Relaxed structures: Fm-3m Pt(111) on Pm-3m LaB6(111)

13 cells of Pt(111) on 3 of LaB6(111), with [3-41] along [1-21]; the film is strained by +1.3% and +1.3% in the plane and −1.5% along its normal. The learned potential PET-MAD placed the film on the substrate, for up to three pairs of terminations. DFT then relaxed up to 6 Å on each side of the interface, with the rest of the substrate held and the rest of the film rigid, and the same atoms of each slab alone.

The interface (B90La15Pt78), relaxed in r2SCAN+rVV10:
183
Lattice="0 10.16 0 -8.7988 -5.08 0 0 0 38.4" pbc="T T F"
B -5.863 -0.931 7.421
B -6.671 0.463 7.424
B -5.057 0.465 7.419
B -0.805 0.463 7.424
B -8.796 4.149 7.421
B -2.93 4.149 7.421
B -7.99 5.545 7.419
B -3.738 5.543 7.424
B -2.124 5.545 7.419
La -2.94 -1.696 7.83
La -5.873 3.384 7.83
La -0.007 3.385 7.83
B -5.865 -2.394 8.146
B -8.798 2.686 8.146
B -2.932 2.686 8.146
B -6.727 -3.883 8.151
B -7.935 1.196 8.152
B -3.794 1.197 8.151
B -2.069 1.196 8.152
B -5.002 6.276 8.152
B -0.861 6.277 8.151
B -6.735 -2.884 9.63
B -4.998 -2.885 9.632
B -2.933 0.692 9.633
B -7.931 2.195 9.632
B -3.802 2.196 9.63
B -2.065 2.195 9.632
B -5.866 5.772 9.633
B 0 5.772 9.633
B -0.869 7.276 9.63
La -5.863 -0.006 10.187
La -8.796 5.074 10.187
La -2.93 5.074 10.187
B -7.92 -2.2 10.606
B -3.814 -2.2 10.607
B -2.935 -0.676 10.608
B -6.747 2.88 10.607
B -4.987 2.88 10.606
B -0.881 2.88 10.607
B -5.868 4.404 10.608
B -0.002 4.404 10.608
B -2.054 7.96 10.606
B -7.918 -1.185 12.052
B -3.813 -1.185 12.052
B -2.052 -1.185 12.052
B -5.866 2.37 12.052
B 0 2.37 12.052
B -6.746 3.895 12.052
B -4.985 3.895 12.052
B -0.88 3.895 12.052
B -2.933 7.45 12.052
La -5.866 -3.387 12.53
La -2.933 1.693 12.53
La 0 6.773 12.53
B -6.746 -0.506 13.023
B -4.985 -0.503 13.015
B -0.884 -0.508 13.024
B -5.862 1.021 13.024
B -0.004 1.015 13.016
B -7.922 4.571 13.023
B -3.809 4.567 13.016
B -2.052 4.567 13.024
B -2.929 6.095 13.024
B -7.923 -4.562 14.447
B -5.853 -1.019 14.445
B -3.818 5.578 14.447
B -6.739 0.512 14.461
B -4.971 0.504 14.453
B -0.882 0.52 14.454
B -2.94 4.053 14.454
B -2.05 5.581 14.461
B -0.005 9.145 14.461
La -8.788 -1.707 15.029
La -2.946 -1.697 15.027
La -5.862 3.401 15.027
B -6.757 -3.871 15.411
B -5.835 -2.374 15.409
B -7.91 1.193 15.442
B -3.798 1.162 15.441
B -2.041 1.205 15.438
B -2.953 2.708 15.441
B -5.001 6.24 15.408
B -0.873 6.252 15.444
B -0.007 7.791 15.444
B -6.74 -2.856 16.856
B -8.786 0.665 16.889
B -2.909 0.662 16.894
B -7.91 2.215 16.887
B -3.833 2.19 16.892
B -2.047 2.223 16.893
B -5.884 5.747 16.857
B -4.965 7.264 16.855
B -0.893 7.278 16.885
La -8.795 -5.023 17.282
La -5.814 -0.036 17.272
La -2.983 5.052 17.276
B -7.861 -2.179 17.943
B -5.913 4.438 17.948
B -3.82 7.894 17.946
B -8.758 -0.655 17.975
B -2.902 -0.664 17.997
B -4.979 2.845 18
B -6.78 2.898 17.974
B -0.901 2.886 18
B -2.054 7.915 17.964
Pt -6.029 1.724 19.63
Pt -1.358 4.349 19.624
Pt -1.418 9.146 19.636
Pt -7.481 -3.367 19.705
Pt -5.038 -1.987 19.712
Pt -7.387 -0.715 19.674
Pt -3.764 0.304 19.741
Pt -7.396 4.127 19.68
Pt -5.054 5.371 19.697
Pt -2.788 6.772 19.677
Pt -1.31 1.662 19.75
Pt -3.726 3.107 19.751
Pt -8.796 1.692 19.94
Pt -2.942 1.695 22.013
Pt -6.34 -1.843 22.066
Pt -3.595 -1.06 22.07
Pt -0.859 -0.234 22.067
Pt -8.371 0.114 22.098
Pt -5.652 0.85 22.063
Pt -0.232 2.513 22.071
Pt -7.646 2.845 22.099
Pt -4.996 3.632 22.072
Pt -2.304 4.465 22.061
Pt -6.986 5.582 22.064
Pt -4.29 6.397 22.059
Pt -1.587 7.201 22.092
Pt -8.575 -4.175 24.319
Pt -7.927 -1.449 24.301
Pt -5.21 -0.678 24.318
Pt -2.493 0.132 24.288
Pt -7.223 1.283 24.321
Pt -4.519 2.054 24.294
Pt -1.838 2.852 24.288
Pt -6.551 4.014 24.306
Pt -3.858 4.814 24.313
Pt -1.149 5.581 24.314
Pt -5.88 6.761 24.311
Pt -3.16 7.553 24.299
Pt -0.463 8.336 24.316
Pt -7.477 -3.02 26.516
Pt -4.77 -2.238 26.516
Pt -6.8 -0.284 26.516
Pt -4.093 0.497 26.516
Pt -1.386 1.279 26.516
Pt -6.123 2.451 26.516
Pt -3.416 3.233 26.516
Pt -0.709 4.014 26.516
Pt -8.154 4.405 26.516
Pt -5.447 5.187 26.516
Pt -2.739 5.968 26.516
Pt -0.032 6.75 26.516
Pt -2.062 8.703 26.516
Pt -6.352 -1.848 28.729
Pt -3.645 -1.067 28.729
Pt -0.937 -0.285 28.729
Pt -8.383 0.105 28.729
Pt -5.675 0.887 28.729
Pt -2.968 1.669 28.729
Pt -0.261 2.45 28.729
Pt -7.706 2.841 28.729
Pt -4.998 3.622 28.729
Pt -2.291 4.404 28.729
Pt -7.029 5.576 28.729
Pt -4.322 6.358 28.729
Pt -1.614 7.139 28.729
Pt -8.613 -4.194 30.981
Pt -7.937 -1.458 30.981
Pt -5.229 -0.677 30.981
Pt -2.522 0.105 30.981
Pt -7.26 1.277 30.981
Pt -4.552 2.059 30.981
Pt -1.845 2.84 30.981
Pt -6.583 4.013 30.981
Pt -3.876 4.794 30.981
Pt -1.168 5.576 30.981
Pt -5.906 6.748 30.981
Pt -3.199 7.529 30.981
Pt -0.491 8.311 30.981

The strained slab of Fm-3m Pt(111) alone (Pt78), relaxed in r2SCAN+rVV10:
78
Lattice="0 10.16 0 -8.7988 -5.08 0 0 0 25.6" pbc="T T F"
Pt -7.464 -3.005 7.255
Pt -4.757 -2.223 7.255
Pt -6.787 -0.269 7.255
Pt -4.08 0.512 7.255
Pt -1.373 1.294 7.255
Pt -6.11 2.466 7.255
Pt -3.403 3.248 7.255
Pt -0.696 4.029 7.255
Pt -8.141 4.42 7.255
Pt -5.434 5.201 7.255
Pt -2.726 5.983 7.255
Pt -0.019 6.764 7.255
Pt -2.049 8.718 7.255
Pt -6.335 -1.828 9.506
Pt -3.627 -1.046 9.506
Pt -0.92 -0.265 9.506
Pt -8.365 0.126 9.506
Pt -5.658 0.908 9.506
Pt -2.951 1.689 9.506
Pt -0.243 2.471 9.506
Pt -7.688 2.862 9.506
Pt -4.981 3.643 9.506
Pt -2.274 4.425 9.506
Pt -7.012 5.597 9.506
Pt -4.304 6.378 9.506
Pt -1.597 7.16 9.506
Pt -8.581 -4.171 11.708
Pt -5.873 -3.39 11.707
Pt -7.904 -1.436 11.708
Pt -5.197 -0.654 11.708
Pt -2.489 0.127 11.708
Pt -7.227 1.3 11.707
Pt -4.52 2.081 11.708
Pt -1.812 2.863 11.707
Pt -6.55 4.035 11.708
Pt -3.843 4.816 11.708
Pt -1.136 5.598 11.708
Pt -3.166 7.552 11.708
Pt -0.459 8.333 11.708
Pt -7.449 -3.001 13.906
Pt -4.741 -2.22 13.906
Pt -6.772 -0.266 13.906
Pt -4.064 0.516 13.906
Pt -1.357 1.297 13.906
Pt -6.095 2.47 13.906
Pt -3.388 3.251 13.906
Pt -0.68 4.032 13.906
Pt -8.125 4.423 13.906
Pt -5.418 5.205 13.906
Pt -2.711 5.986 13.906
Pt -0.003 6.768 13.906
Pt -2.034 8.722 13.906
Pt -6.324 -1.83 16.119
Pt -3.616 -1.048 16.119
Pt -0.909 -0.267 16.119
Pt -8.354 0.124 16.119
Pt -5.647 0.905 16.119
Pt -2.939 1.687 16.119
Pt -0.232 2.468 16.119
Pt -7.677 2.859 16.119
Pt -4.97 3.641 16.119
Pt -2.263 4.422 16.119
Pt -7 5.595 16.119
Pt -4.293 6.376 16.119
Pt -1.586 7.158 16.119
Pt -8.585 -4.175 18.371
Pt -5.878 -3.394 18.371
Pt -7.908 -1.44 18.371
Pt -5.201 -0.658 18.371
Pt -2.493 0.123 18.371
Pt -7.231 1.296 18.371
Pt -4.524 2.077 18.371
Pt -1.817 2.859 18.371
Pt -6.554 4.031 18.371
Pt -3.847 4.813 18.371
Pt -1.14 5.594 18.371
Pt -3.17 7.548 18.371
Pt -0.463 8.329 18.371
